Relaxed point defects in PbTiO3 (Pm-3m)

Each is one defect in a periodic cell, named by the atoms that it adds and removes. Nearby atoms may have rearranged, and its site needn't be the most stable one. Unless it was free, the lattice is the bulk crystal's, which may come from another functional.

One O vacancy (O35Pb12Ti12, charge +2), loosely relaxed in r2SCAN:
59
Lattice="3.9351 7.8702 3.9351 3.9351 3.9351 -7.8702 -3.9351 7.8702 -3.9351" pbc="T T T"
O 1.792 11.858 -9.864
Ti 1.979 9.906 -9.812
O -1.889 9.825 -7.876
O 1.97 9.834 -7.878
O 1.823 13.767 -7.913
O 2.106 5.904 -7.842
Pb -0.028 11.779 -7.8
Pb 4.051 15.817 -7.734
O 2.188 3.991 -5.91
O -0.018 5.921 -5.866
Ti 1.746 5.899 -5.919
O 2.138 7.816 -5.894
O 5.69 7.815 -5.914
Ti -2.007 9.824 -5.857
Ti 1.956 9.773 -5.913
Ti 5.885 9.77 -5.898
O 3.924 9.935 -5.9
O 1.937 11.807 -5.853
Ti 1.981 13.795 -5.945
O 3.938 13.772 -5.917
O 1.963 15.727 -5.891
O 3.946 17.605 -5.916
O 0.016 9.767 -5.838
O -0.012 13.755 -5.835
Ti 5.903 13.753 -5.846
Pb 3.821 11.728 -4.051
Pb 0.101 11.831 -4.057
O 2.111 5.901 -3.99
Pb 3.796 15.823 -3.995
Pb 0.009 7.87 -3.925
Pb 3.96 7.925 -3.883
O -2.108 9.832 -3.895
O 2.012 9.839 -3.931
O 5.907 9.84 -3.944
O 1.978 13.766 -3.931
Pb -0.088 3.926 -3.793
O -0.021 5.968 -2.06
O 1.961 3.93 -1.979
Ti 2.011 5.924 -1.999
O 1.992 7.873 -1.985
O 0.018 9.81 -2.011
O 3.983 9.891 -1.952
Ti 5.924 9.912 -1.954
O 1.963 11.803 -1.983
O -0.048 13.723 -2.018
Ti 1.874 13.752 -1.991
O 1.942 15.732 -1.984
Ti -1.744 9.844 -1.946
Ti 2.063 9.859 -1.931
Pb 0.039 3.989 -0.049
O 1.876 5.907 -0.014
Pb 3.941 7.876 0.014
O 1.964 9.836 -0.025
O 1.909 13.772 -0.025
Pb -0.013 15.678 -0.035
Pb 0.14 7.798 0.087
O 1.971 7.882 1.93
O 3.946 9.843 1.884
O 2.001 11.799 1.895

One Ti vacancy (O36Pb12Ti11, charge -4), loosely relaxed in r2SCAN:
59
Lattice="3.9351 7.8702 3.9351 3.9351 3.9351 -7.8702 -3.9351 7.8702 -3.9351" pbc="T T T"
Ti 1.881 9.771 -9.922
O 0.024 9.767 -9.76
O 2.032 15.863 -9.766
O 2.069 7.823 -9.717
Pb 0.061 12.024 -8.149
Pb 3.665 15.569 -8.122
Pb 3.813 8.025 -7.986
O 2.006 5.843 -7.825
O 2.055 9.78 -7.827
O 2.022 13.743 -7.711
Ti 1.886 5.984 -5.953
Ti -2.007 9.929 -5.991
O -1.884 7.811 -5.871
O 2.051 7.862 -5.881
O 0.062 9.786 -5.888
Ti 1.903 9.889 -5.941
Ti 5.852 9.945 -5.95
Ti 1.849 13.776 -5.854
O 1.975 3.88 -5.8
O 0.021 5.831 -5.809
O 3.82 5.812 -5.819
O 3.981 9.834 -5.845
O 2.048 11.781 -5.822
O 3.994 13.738 -5.824
O 0.018 13.764 -5.818
O 2.039 15.696 -5.81
Pb 4.082 7.716 -4.346
O -1.876 9.752 -4.058
Pb 3.807 11.893 -4.063
Pb 3.749 15.817 -4.009
O 2.007 5.88 -3.875
Pb -0.272 8.075 -3.89
O 2.04 9.796 -3.924
O 5.941 9.817 -3.893
O 2.098 13.727 -3.873
O 2.046 17.606 -3.92
Pb -0.408 11.648 -3.771
Ti 2.012 9.838 -2.087
Ti 5.886 9.869 -2.066
Ti 1.937 5.951 -2.031
Ti 1.87 13.802 -1.98
O 0.056 1.938 -1.912
O 2.019 3.926 -1.919
O 0.05 5.823 -1.9
O -1.91 7.701 -1.942
O 2.025 7.847 -1.863
O 0.16 9.827 -1.91
O 3.998 9.764 -1.86
O 2.102 11.763 -1.941
O 0.044 13.723 -1.949
Pb -0.278 8.078 -0.28
Pb 3.85 11.877 -0.184
Pb 3.805 7.968 -0.108
O 2.012 5.87 0.045
O 2.03 13.675 0.022
Pb 0.137 0.418 0.136
O 2.07 9.831 0.052
Ti 1.911 9.837 1.908
O 2.047 7.896 2.006

One Pb vacancy (O36Pb11Ti12, charge -2), loosely relaxed in r2SCAN:
59
Lattice="3.9351 7.8702 3.9351 3.9351 3.9351 -7.8702 -3.9351 7.8702 -3.9351" pbc="T T T"
Ti 1.97 9.875 -9.802
Ti 1.987 13.682 -9.806
O 1.926 9.823 -7.941
O 1.921 13.816 -7.946
Pb 0.088 7.865 -7.694
Pb 4.06 7.87 -7.689
Pb 0.08 11.771 -7.694
Pb 4.031 11.792 -7.696
Pb 4.048 15.713 -7.694
O 3.918 5.987 -5.955
O 1.886 7.884 -5.998
O 3.898 9.841 -6.009
O -0.046 9.877 -6.032
O 1.924 11.816 -6.045
O 3.907 13.785 -6.004
O 1.892 15.742 -6.003
Ti 2.081 5.863 -5.878
O 3.917 17.64 -5.941
Ti -1.949 9.811 -5.791
Ti 2.008 9.826 -5.839
Ti 5.994 9.867 -5.803
Ti 2.016 13.782 -5.834
Ti 5.99 13.765 -5.802
O 1.887 5.928 -4.016
O 5.835 9.824 -3.981
O -1.982 9.906 -3.985
O 1.899 9.856 -4.006
O 1.915 13.773 -4.008
O 5.836 13.793 -3.979
Pb 0.115 3.948 -3.791
Pb 0.109 7.81 -3.798
Pb 4.089 7.85 -3.815
Pb 0.047 11.775 -3.724
Pb 4.028 11.816 -3.736
O 1.923 3.939 -2.097
O -0.03 5.894 -2.074
O 3.898 5.901 -2.096
O 1.891 7.876 -2.079
O 3.889 9.836 -2.075
O -0.035 9.88 -2.065
O 1.919 11.815 -2.07
O -0.011 13.781 -2.074
O 3.886 13.774 -2.084
O 1.953 15.753 -2.097
O -1.947 7.873 -2.003
O 5.812 11.812 -2.026
Ti 2.01 5.902 -1.91
Ti 2.024 9.835 -1.911
Ti 6.013 9.876 -1.938
Ti 1.993 13.8 -1.852
O 1.909 5.911 -0.078
O 1.915 9.836 -0.067
O 5.836 9.831 -0.084
O 1.965 13.732 -0.044
Pb 4.064 7.892 0.167
O 1.933 3.981 1.858
O 1.899 7.88 1.86
O 3.921 9.839 1.854
O 1.933 11.785 1.858

One interstitial O atom (O37Pb12Ti12, charge -2), loosely relaxed in r2SCAN:
61
Lattice="3.9351 7.8702 3.9351 3.9351 3.9351 -7.8702 -3.9351 7.8702 -3.9351" pbc="T T T"
O 0.066 9.872 -9.795
Ti 1.891 13.765 -9.833
O 2.076 15.781 -9.702
Pb 3.847 7.762 -7.934
Pb 3.698 11.802 -7.852
Pb 3.773 15.779 -7.942
O 2.055 5.949 -7.817
O 2.055 9.837 -7.829
Pb -0.243 11.762 -7.823
O 2.102 13.773 -7.828
O 1.952 3.998 -5.867
Ti 1.872 5.903 -5.905
O 0.02 6.084 -5.855
Ti -2.004 9.515 -5.884
O 0.022 9.712 -5.859
Ti 1.897 9.798 -5.94
Ti 5.803 9.844 -5.859
O 3.985 9.859 -5.856
O 2.042 11.775 -5.945
Ti 5.845 13.741 -5.917
O 0.057 13.824 -5.878
Ti 1.9 13.764 -5.861
O 2.092 15.749 -5.853
O 3.984 5.91 -5.831
O 2.134 7.885 -5.83
O 4.008 13.777 -5.847
O -1.997 7.874 -4.795
Pb 3.925 15.729 -4.087
O 2.057 13.553 -3.962
O 2.05 2.201 -3.949
O 2.046 5.911 -3.895
Pb 3.754 7.848 -3.922
O 5.981 9.84 -3.882
O 2.065 9.874 -3.909
Pb -0.197 11.805 -3.933
Pb 3.678 11.818 -3.904
Pb 7.63 11.778 -3.869
Pb 0.024 7.873 -3.78
O -1.905 10.084 -3.831
O 1.925 15.744 -3.028
Ti -2.005 5.877 -2.019
O 2.025 7.884 -1.96
Ti 1.906 9.9 -1.964
Ti 1.926 14.083 -1.955
O 0.087 1.918 -1.903
O -1.82 3.906 -1.872
O 2.11 3.963 -1.928
Ti 1.904 5.837 -1.944
O 0.056 5.904 -1.911
O -1.823 7.879 -1.94
O 3.987 9.791 -1.912
Ti 5.823 9.812 -1.906
O 0.059 9.888 -1.934
O 2.137 11.794 -1.932
O 0.087 13.836 -1.892
Pb 3.681 7.84 -0.054
O 2.047 9.876 0.047
Pb 3.759 11.77 -0.036
O 2.055 5.855 0.057
O 2.062 13.553 0.086
O 2.036 7.878 2.009

One interstitial O atom (O37Pb12Ti12, charge -1, atomic moments summing to 0.9 μB), loosely relaxed in r2SCAN:
61
Lattice="3.9351 7.8702 3.9351 3.9351 3.9351 -7.8702 -3.9351 7.8702 -3.9351" pbc="T T T"
Ti 1.896 13.773 -9.851
O 0.064 9.886 -9.785
O 2.072 7.844 -9.731
O 2.031 15.771 -9.681
Pb 3.828 7.808 -7.927
Pb -0.211 11.779 -7.865
Pb 3.719 11.813 -7.888
Pb 3.76 15.762 -7.923
O 2.055 5.934 -7.817
O 2.044 9.849 -7.831
O 2.089 13.759 -7.816
O 1.95 3.992 -5.858
Ti 1.878 5.901 -5.905
Ti -2.017 9.674 -5.885
Ti 1.9 9.82 -5.945
Ti 5.807 9.833 -5.878
O 3.983 9.877 -5.851
O 2.015 11.774 -5.911
Ti 5.838 13.75 -5.923
O 0.053 13.832 -5.861
Ti 1.899 13.765 -5.87
O 3.988 5.885 -5.824
O 0.028 6.088 -5.845
O 2.143 7.883 -5.842
O 0.031 9.701 -5.841
O 4.001 13.751 -5.834
O 2.096 15.745 -5.804
O -2.034 7.884 -4.917
Pb 3.964 15.729 -4.076
Pb 3.791 7.859 -3.967
Pb -0.177 11.816 -3.953
O 2.053 2.184 -3.929
O 2.042 5.927 -3.889
O 2.061 9.849 -3.895
O 5.979 9.841 -3.869
Pb 3.709 11.806 -3.93
Pb 7.588 11.778 -3.869
O 2.049 13.559 -3.939
Pb 0.054 7.884 -3.849
O -1.904 10.073 -3.844
O 1.949 15.742 -2.881
Ti 1.898 5.85 -1.961
Ti -2.01 5.89 -2.03
O -1.805 7.876 -1.975
Ti 1.905 9.885 -1.97
Ti 1.917 13.925 -1.962
O 0.081 1.972 -1.913
O 2.129 3.946 -1.934
O 0.051 5.866 -1.905
O 1.986 7.877 -1.921
O 3.984 9.781 -1.895
Ti 5.821 9.809 -1.908
O 0.059 9.914 -1.922
O 2.146 11.809 -1.933
O 0.083 13.773 -1.896
Pb 3.664 7.841 -0.06
O 2.045 9.879 0.049
Pb 3.786 11.764 -0.029
O 2.058 5.855 0.06
O 2.057 13.562 0.07
O 2.081 7.872 2.015

One interstitial Ti atom (O36Pb12Ti13, charge +4), loosely relaxed in r2SCAN:
61
Lattice="3.9351 7.8702 3.9351 3.9351 3.9351 -7.8702 -3.9351 7.8702 -3.9351" pbc="T T T"
Ti 1.99 9.739 -9.728
Ti 1.997 13.869 -9.723
O 2.024 5.922 -7.879
O -1.946 9.831 -7.877
O 1.96 9.853 -7.875
Pb -0.005 11.856 -7.942
O 1.981 13.723 -7.867
Pb 3.901 7.742 -7.827
Pb -0.01 7.819 -7.78
Pb 3.907 15.852 -7.799
Ti -2.009 9.935 -6.018
Ti 1.961 9.899 -5.956
O 1.947 15.737 -5.98
Ti 1.959 5.902 -5.902
O 3.942 5.932 -5.87
O 1.941 7.879 -5.872
O 3.942 9.843 -5.938
O 0.011 9.899 -5.905
O 0.004 13.754 -5.93
Ti 1.957 13.77 -5.899
O 3.941 13.81 -5.892
O 3.938 17.652 -5.912
O -1.937 7.88 -5.828
O 2.003 11.817 -5.845
O 5.902 11.815 -5.838
Pb 0.01 4.061 -3.961
O -1.951 5.985 -3.95
Pb 0.004 11.681 -3.991
Pb 3.821 11.746 -3.99
Pb 7.208 11.763 -3.975
O 1.92 5.884 -3.938
Ti -1.959 7.872 -3.942
Pb 0.669 7.914 -3.919
Pb 4.046 7.913 -3.863
O -1.974 9.757 -3.931
O 1.971 9.825 -3.935
O 5.91 9.861 -3.949
O 1.966 13.832 -3.947
O -1.985 7.862 -2.055
O 1.987 7.864 -2.055
Ti 1.92 13.676 -2.086
O 0.007 9.835 -1.967
O 3.94 9.84 -1.955
O 1.98 11.802 -1.963
O 5.943 11.801 -2.016
O 3.937 13.744 -2.015
O 0.005 13.78 -1.987
O 1.969 3.938 -1.925
O 0.001 5.889 -1.944
Ti 1.987 5.859 -1.91
Ti 5.897 9.78 -1.918
Ti 1.992 9.879 -1.889
O 1.993 6.005 -0.009
Pb 0.028 7.879 -0.025
Pb 3.886 7.852 0.041
O 1.955 9.744 -0.002
O 1.97 3.942 1.939
Ti 1.927 5.86 1.891
Ti 1.924 9.873 1.911
O 3.948 9.86 1.929
O 1.981 11.802 1.907

One interstitial Pb atom (O36Pb13Ti12, charge +4), loosely relaxed in r2SCAN:
61
Lattice="3.9351 7.8702 3.9351 3.9351 3.9351 -7.8702 -3.9351 7.8702 -3.9351" pbc="T T T"
O -0.014 9.816 -9.774
O 1.996 9.85 -7.874
Pb 0.106 11.852 -7.866
O 1.995 13.793 -7.864
Pb 0.163 7.905 -7.839
Pb 3.918 8.238 -7.834
Pb 3.991 15.386 -7.749
O 0.023 9.833 -5.968
O 3.92 9.867 -5.958
O 0.021 5.938 -5.945
O 1.94 7.901 -5.946
O 5.857 7.891 -5.893
Ti -1.8 9.952 -5.944
O 1.91 11.823 -5.926
O 3.922 13.774 -5.946
Ti 5.854 13.794 -5.948
O 1.943 15.745 -5.94
O 5.862 15.746 -5.898
O 3.932 5.957 -5.841
Ti 1.98 9.852 -5.79
Ti 1.956 13.748 -5.808
Ti 1.94 5.933 -5.744
O 5.817 9.829 -3.952
O 1.906 5.959 -3.92
O 1.925 9.819 -3.934
O -1.896 9.939 -3.948
O 1.944 13.795 -3.941
O 5.865 13.807 -3.95
Pb 0.026 3.981 -3.79
Pb 0.011 7.931 -3.826
Pb 4.055 7.882 -3.842
Pb 0.114 11.833 -3.811
Pb 4.137 11.803 -3.834
O 2.005 3.956 -2.076
O 2 11.799 -2.052
O -0.006 2.043 -2.016
O 0.005 5.851 -1.953
O 3.934 5.949 -2.015
Ti 2.07 5.982 -1.954
O -1.958 7.891 -2.015
O 1.883 7.88 -1.967
O 3.929 9.808 -1.98
Ti 2.056 9.886 -1.962
O 5.858 11.822 -1.968
O -0.02 13.713 -2.04
Ti 2.126 13.814 -2.028
O 1.913 15.73 -1.958
Ti -1.858 5.951 -1.867
O 0.008 9.906 -1.949
Ti 5.837 9.792 -1.812
Ti -1.845 9.884 -1.848
Pb 0.053 1.258 0.015
O 1.922 5.874 -0.018
O 5.867 9.8 0.017
O 1.924 9.877 -0.01
O 2.019 13.696 -0.017
Pb -0.004 14.446 -0.007
Pb 0.085 7.894 0.071
Pb 4.021 7.877 0.213
Ti 1.895 5.866 1.889
O 1.984 7.882 1.936

One interstitial Pb atom (O36Pb13Ti12, charge +2), loosely relaxed in r2SCAN:
61
Lattice="3.9351 7.8702 3.9351 3.9351 3.9351 -7.8702 -3.9351 7.8702 -3.9351" pbc="T T T"
O 0.019 9.84 -9.841
O 2.026 7.819 -9.706
Ti 2.003 9.646 -9.734
Ti 2.004 13.859 -9.731
O 1.956 11.893 -9.497
Pb 0.017 11.824 -8.02
O 1.989 9.805 -7.855
Pb 3.938 7.691 -7.84
Pb -0.055 7.815 -7.751
O 1.903 13.936 -7.826
Ti 1.936 9.896 -5.988
Ti -2.032 9.959 -6.028
O 2.027 11.826 -5.974
Ti 5.793 13.787 -5.958
O 1.979 3.963 -5.885
O -0.016 5.921 -5.862
Ti 1.955 5.908 -5.903
O 3.931 5.944 -5.918
O 1.966 7.885 -5.927
O 3.942 9.847 -5.898
O 0.011 9.886 -5.9
O 0.002 13.759 -5.86
Ti 1.95 13.765 -5.923
O 3.932 13.822 -5.945
O 5.888 7.921 -5.833
O 1.927 15.757 -5.803
O 1.98 2.084 -3.962
Pb 0.001 4.065 -3.975
Pb -1.953 7.773 -3.956
O 2.004 9.887 -3.95
Pb -0.03 11.629 -3.971
Pb 3.748 11.697 -4.006
Pb 7.093 11.787 -3.96
O 2.037 13.679 -3.984
O 1.995 5.928 -3.923
Pb 0.791 7.92 -3.904
Pb 4.12 7.927 -3.925
O 5.878 9.806 -3.922
O -1.947 10.092 -3.917
O 5.876 13.762 -3.933
O 1.984 15.767 -2.336
O 1.996 11.766 -2.098
Ti 1.931 13.628 -2.12
O 0.027 1.945 -1.95
O 1.934 3.981 -2.007
O -0.032 5.965 -1.992
O 3.945 9.864 -1.967
O 0.027 13.783 -1.991
Ti 2.047 5.86 -1.924
O 1.987 7.891 -1.921
Ti 5.916 9.772 -1.904
O 0.002 9.873 -1.941
Ti 2.049 9.856 -1.864
Pb -0.032 7.821 -0.14
O 1.945 5.88 -0.01
O 2 9.934 0.011
Pb 0 11.92 -0.006
O 1.949 13.328 0.001
Pb 3.96 7.855 0.112
Ti 1.891 5.87 1.859
O 1.957 7.881 1.929

One interstitial Pb atom (O36Pb13Ti12, charge +3, atomic moments summing to 0.9 μB), loosely relaxed in r2SCAN:
61
Lattice="3.9351 7.8702 3.9351 3.9351 3.9351 -7.8702 -3.9351 7.8702 -3.9351" pbc="T T T"
O 2.015 7.83 -9.759
O 0.015 9.818 -9.829
O 1.982 15.785 -9.764
Ti 2.006 9.673 -9.716
Ti 2.015 13.893 -9.707
O 1.962 11.834 -9.575
Pb 0.008 11.819 -8.034
Pb 3.926 7.694 -7.852
Pb 3.941 15.874 -7.859
O 1.987 9.8 -7.846
O 1.93 13.87 -7.833
Ti -2.039 9.976 -6.053
Ti 1.916 9.892 -5.974
Ti 5.797 13.796 -5.972
O 2.005 3.951 -5.897
O -0.005 5.901 -5.882
Ti 1.952 5.904 -5.91
O 3.948 5.945 -5.898
O 1.956 7.879 -5.899
O 3.941 9.835 -5.886
O 0.005 9.88 -5.901
O 2.029 11.817 -5.928
O 5.893 11.813 -5.907
O 0.006 13.763 -5.872
Ti 1.948 13.754 -5.916
O 3.935 13.816 -5.923
O 1.929 15.747 -5.852
O 1.974 2.054 -3.968
Pb -0.003 4.079 -3.977
Pb -1.966 7.853 -3.952
Pb -0.026 11.63 -3.974
Pb 3.762 11.698 -4.015
Pb 7.11 11.783 -3.968
O 2.023 13.713 -3.975
O 1.98 5.927 -3.927
Pb 0.778 7.903 -3.892
Pb 4.094 7.916 -3.915
O 5.899 9.831 -3.929
O 1.986 9.859 -3.937
O -1.953 10.087 -3.925
O 5.907 13.767 -3.936
Pb 3.888 15.682 -3.839
O 1.982 15.757 -2.26
Ti 1.918 13.634 -2.123
O 0.025 1.956 -1.958
O 1.947 3.979 -2.011
O -0.015 5.944 -1.978
O 1.989 7.882 -1.954
O 3.944 9.867 -1.973
O 1.974 11.773 -2.049
O 0.021 13.795 -1.993
Ti 2.04 5.857 -1.914
O -0.001 9.842 -1.947
Ti 5.915 9.759 -1.922
Ti 2.047 9.858 -1.873
Pb -0.023 7.828 -0.129
O 1.955 5.904 -0.005
O 1.99 9.878 0.005
O 1.956 13.487 0.002
Pb 3.936 7.847 0.096
Ti 1.881 5.874 1.866

O in place of one Ti atom (O37Pb12Ti11, charge +2), loosely relaxed in r2SCAN:
60
Lattice="3.9351 7.8702 3.9351 3.9351 3.9351 -7.8702 -3.9351 7.8702 -3.9351" pbc="T T T"
O 1.061 12.807 -10.1
Ti 1.85 9.668 -9.836
O 1.349 11.789 -9.116
Pb 3.721 11.998 -8.005
O 2.181 9.723 -7.891
O 2.191 5.924 -7.782
Pb -0.52 11.833 -7.688
O 2.172 13.907 -7.69
O 0.091 10.251 -6.213
O -1.699 7.907 -6.057
O 0.026 13.41 -6.074
Ti 2.011 9.856 -6.026
O 2.381 3.957 -5.907
Ti 1.816 5.928 -5.938
Ti -2.068 9.733 -5.922
O 2.279 11.796 -5.924
Ti 1.902 13.683 -5.934
O 2.012 7.838 -5.809
O 3.975 9.774 -5.805
O 3.96 17.418 -5.774
O 4.135 5.856 -5.671
O 5.863 11.843 -5.709
O 4.024 13.902 -5.745
O 1.814 15.748 -5.742
O -1.664 9.859 -4.153
Pb 7.595 11.629 -4.071
Pb 3.845 11.749 -4.054
O 1.977 2.237 -3.961
O 2.085 5.758 -3.961
Pb 3.962 7.779 -4.001
O 1.951 9.931 -3.989
Pb 3.826 15.68 -4.017
Pb -0.198 7.969 -3.932
O 6.049 9.885 -3.897
Pb -0.206 11.613 -3.896
O 1.969 13.722 -3.877
O -2.111 6.371 -3.786
O 2.295 7.854 -2.11
Ti 1.971 9.789 -2.117
Ti 1.896 13.764 -2.053
O -1.69 3.924 -2.025
Ti 1.777 5.957 -1.964
O -0.031 6.249 -2.03
Ti 5.882 9.751 -2
O 4.017 10.022 -1.988
O -1.76 11.982 -2.022
O 1.747 4.018 -1.933
O 0.18 9.671 -1.92
O 3.948 13.672 -1.901
O 0.032 14.087 -1.931
O 1.913 11.864 -1.819
Pb -0.214 11.603 -0.289
Pb 3.814 7.853 -0.077
Pb 3.783 11.702 -0.137
Pb 0.02 3.764 -0.029
O 2.005 6.078 -0.049
O 2.087 9.749 0.03
Ti 1.882 5.892 1.85
Ti 1.91 9.81 1.899
O 3.966 9.623 2.067

O in place of one Ti atom (O37Pb12Ti11, charge -2), loosely relaxed in r2SCAN:
60
Lattice="3.9351 7.8702 3.9351 3.9351 3.9351 -7.8702 -3.9351 7.8702 -3.9351" pbc="T T T"
Pb -0.036 11.797 -11.588
O 0.036 10.071 -9.867
Ti 1.969 9.716 -9.752
O 1.645 13.042 -9.204
O 2.266 13.592 -8.008
O 1.942 9.894 -7.905
Pb 0.027 7.788 -7.693
Pb -0.074 11.655 -7.71
Pb 3.96 11.699 -7.731
Pb 4.136 7.648 -7.592
O 2.008 15.742 -6.15
O 3.657 6.084 -6.06
O 3.906 13.786 -6.067
O 1.837 7.95 -6.002
O -0.023 9.913 -6.01
O 3.959 9.903 -5.974
O 1.957 11.819 -5.965
Ti -1.993 9.781 -5.88
Ti 1.987 9.804 -5.856
Ti 1.879 5.875 -5.807
Ti 5.923 9.86 -5.824
Ti 1.944 13.683 -5.785
Ti 5.861 13.763 -5.846
O -1.958 9.925 -4.078
O 1.885 6.007 -3.958
O 2.035 9.864 -4.003
O 5.98 10.024 -3.971
O 1.925 13.845 -3.996
O 5.752 13.809 -4.025
O -1.964 6.111 -3.918
Pb 3.896 7.69 -3.895
Pb 0.016 3.814 -3.81
Pb 3.919 11.736 -3.759
Pb -0.058 7.998 -3.7
Pb -0.168 11.585 -3.707
O 3.968 5.957 -2.183
O 1.959 3.986 -2.125
O 2.016 7.886 -2.054
O 4.01 9.858 -2.13
O 0.223 9.976 -2.101
O 3.853 13.913 -2.098
O 1.934 15.787 -2.099
O -0.006 5.954 -2
Ti 5.93 9.744 -1.974
O 2.083 11.888 -1.996
O 5.796 11.854 -2.026
O 0.03 13.884 -2.017
Ti 1.935 5.871 -1.928
Ti 2.04 9.779 -1.918
O -1.582 7.941 -1.834
Ti 1.959 13.757 -1.831
Pb -0.128 11.5 -0.173
O 2.046 5.969 -0.072
O 2.037 9.907 -0.055
O 5.868 9.883 -0.11
Pb 3.914 7.773 0.163
O 2.026 7.947 1.843
O 2.02 4.098 1.927
O 3.915 9.934 1.885
O 1.933 11.844 1.88

O in place of one Ti atom (O37Pb12Ti11, charge -4), loosely relaxed in r2SCAN:
60
Lattice="3.9351 7.8702 3.9351 3.9351 3.9351 -7.8702 -3.9351 7.8702 -3.9351" pbc="T T T"
Pb 0.134 12.038 -11.642
Ti 1.965 9.86 -9.8
O 1.437 11.841 -9.681
Pb 3.783 15.463 -7.957
O 1.885 6.08 -7.915
O 2.069 9.865 -7.921
Pb 3.983 7.8 -7.691
Pb -0.045 11.75 -7.682
Pb 3.927 11.865 -7.658
O 1.977 13.962 -7.715
O 3.77 6.056 -6.063
O 0.029 9.841 -6.074
O 1.92 11.847 -6.011
O 3.938 13.843 -5.96
O -0.019 6.109 -5.911
O 2.005 7.963 -5.929
Ti 1.983 9.819 -5.867
Ti -2.003 9.855 -5.93
O 3.933 10.025 -5.895
O 3.879 17.69 -5.874
Ti 1.935 5.86 -5.846
Ti 5.931 9.946 -5.815
Ti 1.867 13.728 -5.84
Ti 5.87 13.85 -5.841
O 1.92 15.804 -5.753
Pb 4.17 7.545 -4.179
O -1.867 9.734 -4.082
O 1.89 2.195 -3.993
O 2.022 5.896 -3.954
O -1.994 6.193 -3.956
Pb -0.023 7.943 -4.043
O 5.912 9.864 -3.951
O 1.922 9.979 -3.974
O 2.041 13.807 -3.92
Pb 3.871 15.662 -3.91
Pb 3.873 11.696 -3.776
Pb -0.264 11.558 -3.643
O 1.913 15.821 -2.188
O 0.064 5.61 -2.069
O 1.868 7.877 -2.06
O 3.94 9.937 -2.082
O 5.854 11.878 -2.119
O -0.001 13.856 -2.068
Ti 1.994 9.723 -1.954
Ti 5.94 9.794 -1.961
O 0.007 2.139 -1.941
O 2.132 3.957 -1.91
Ti 1.881 5.881 -1.917
O 3.92 6.009 -1.924
O -1.104 7.703 -1.945
O 0.186 10.081 -1.923
O 2.096 11.922 -1.918
Ti 1.94 13.767 -1.926
O 1.9 6.09 -0.031
Pb 3.928 7.774 0.02
O 2.07 9.84 -0.024
Pb 3.837 11.716 0.057
O 1.892 4.153 1.849
O 1.909 11.869 1.797
O 2.017 7.995 1.963

O in place of one Ti atom (O37Pb12Ti11, charge -6), loosely relaxed in r2SCAN:
60
Lattice="3.9351 7.8702 3.9351 3.9351 3.9351 -7.8702 -3.9351 7.8702 -3.9351" pbc="T T T"
Pb 0.463 12.26 -11.178
O 0.049 9.872 -9.731
O 2.015 7.787 -9.63
O 1.099 12.835 -9.007
Pb 3.231 12.246 -8.33
O 2.05 9.934 -7.924
Pb -0.235 11.674 -7.748
O 2.244 14.24 -7.493
O 3.585 6.354 -6.383
Ti 1.835 5.867 -6.022
O 1.818 7.972 -5.989
Ti 1.951 9.818 -6.008
Ti -2.09 9.829 -5.896
O 0.035 9.87 -5.92
O 3.961 9.879 -5.89
O 1.987 11.872 -5.897
O 3.989 13.748 -5.858
Ti 5.82 13.704 -5.949
O 1.973 3.952 -5.812
O -1.902 7.855 -5.821
Ti 1.916 13.774 -5.763
O 0.06 13.856 -5.787
O -0.024 5.989 -5.614
O 2.035 15.83 -5.572
Pb 4.279 7.314 -4.427
Pb 0.046 8.007 -4.118
Pb 3.835 11.794 -4.078
O -1.784 9.811 -4.008
O 2.013 9.873 -3.988
Pb 3.882 15.723 -3.996
O 2.149 5.891 -3.926
O 5.97 9.775 -3.901
O 5.525 13.669 -3.898
O 1.869 2.003 -3.848
Pb -0.312 11.586 -3.791
O 2.219 13.785 -3.837
O -1.465 7.451 -2.474
O 0.12 5.665 -2.069
Ti -1.998 5.755 -2.061
Ti 2.027 9.821 -2.121
Ti 5.891 9.791 -2.064
O 2.209 11.791 -2.051
Ti 1.926 5.949 -2.042
O 0.066 13.762 -2.045
O 1.998 7.89 -1.94
O 4.01 9.832 -1.943
O 0.2 9.993 -1.915
Ti 1.899 13.802 -1.938
O -0.001 2.035 -1.751
O 2.059 3.948 -1.791
Pb -0.098 11.812 -0.277
Pb 3.84 11.772 -0.164
Pb 0.05 4.041 -0.142
Pb 3.785 7.909 -0.126
O 2.024 5.999 -0.008
O 2.147 9.888 0.041
O 1.893 13.394 -0.028
O 2.069 4.103 1.936
Ti 1.903 6.002 1.874
O 2.091 7.897 2.013

O in place of one Ti atom (O37Pb12Ti11, charge +1, atomic moments summing to 0.9 μB), loosely relaxed in r2SCAN:
60
Lattice="3.9351 7.8702 3.9351 3.9351 3.9351 -7.8702 -3.9351 7.8702 -3.9351" pbc="T T T"
O 1.169 12.874 -9.963
Ti 1.877 9.658 -9.869
O 1.366 11.795 -9.047
Pb 3.745 12.002 -7.986
O 2.165 9.708 -7.891
O 2.176 5.951 -7.787
Pb -0.572 11.84 -7.666
O 2.193 13.913 -7.674
O 0.087 10.241 -6.181
O 0.025 13.421 -6.085
O -1.75 7.89 -6.034
Ti 2.004 9.847 -6.033
Ti 1.807 5.925 -5.942
Ti -2.082 9.736 -5.933
O 2.273 11.797 -5.931
Ti 1.905 13.689 -5.919
O 3.974 17.464 -5.863
O 2.334 3.977 -5.827
O 2.027 7.845 -5.802
O 3.973 9.79 -5.835
O 5.864 11.85 -5.78
O 4.022 13.908 -5.731
O 1.817 15.756 -5.726
O 4.174 5.851 -5.583
O -1.714 9.833 -4.158
Pb 7.665 11.658 -4.073
Pb 3.826 11.752 -4.072
O 2.023 2.174 -3.966
Pb 3.935 7.831 -3.993
Pb -0.176 7.94 -3.966
O 1.977 9.922 -3.982
Pb 3.791 15.696 -4.044
O 2.055 5.819 -3.942
O 5.98 9.873 -3.915
Pb -0.242 11.596 -3.882
O 1.987 13.724 -3.891
O -1.949 6.171 -3.849
O 2.309 7.864 -2.076
Ti 1.957 9.806 -2.102
O -1.691 3.93 -2.01
O 1.763 4.019 -1.961
Ti 1.782 5.984 -1.959
O -0.026 6.285 -1.989
Ti 5.881 9.769 -2.031
O 4.015 10.014 -1.971
O -1.806 11.958 -2.029
Ti 1.878 13.743 -2.042
O 3.958 13.68 -1.961
O 0.034 13.978 -1.953
O 0.164 9.663 -1.95
O 1.939 11.832 -1.849
Pb -0.229 11.606 -0.296
O 2.016 6.056 -0.05
Pb 3.813 7.858 -0.061
Pb 3.763 11.705 -0.128
Pb -0.02 3.792 -0.034
O 2.046 9.765 0.022
Ti 1.893 5.884 1.865
Ti 1.911 9.796 1.908
O 3.956 9.708 1.976
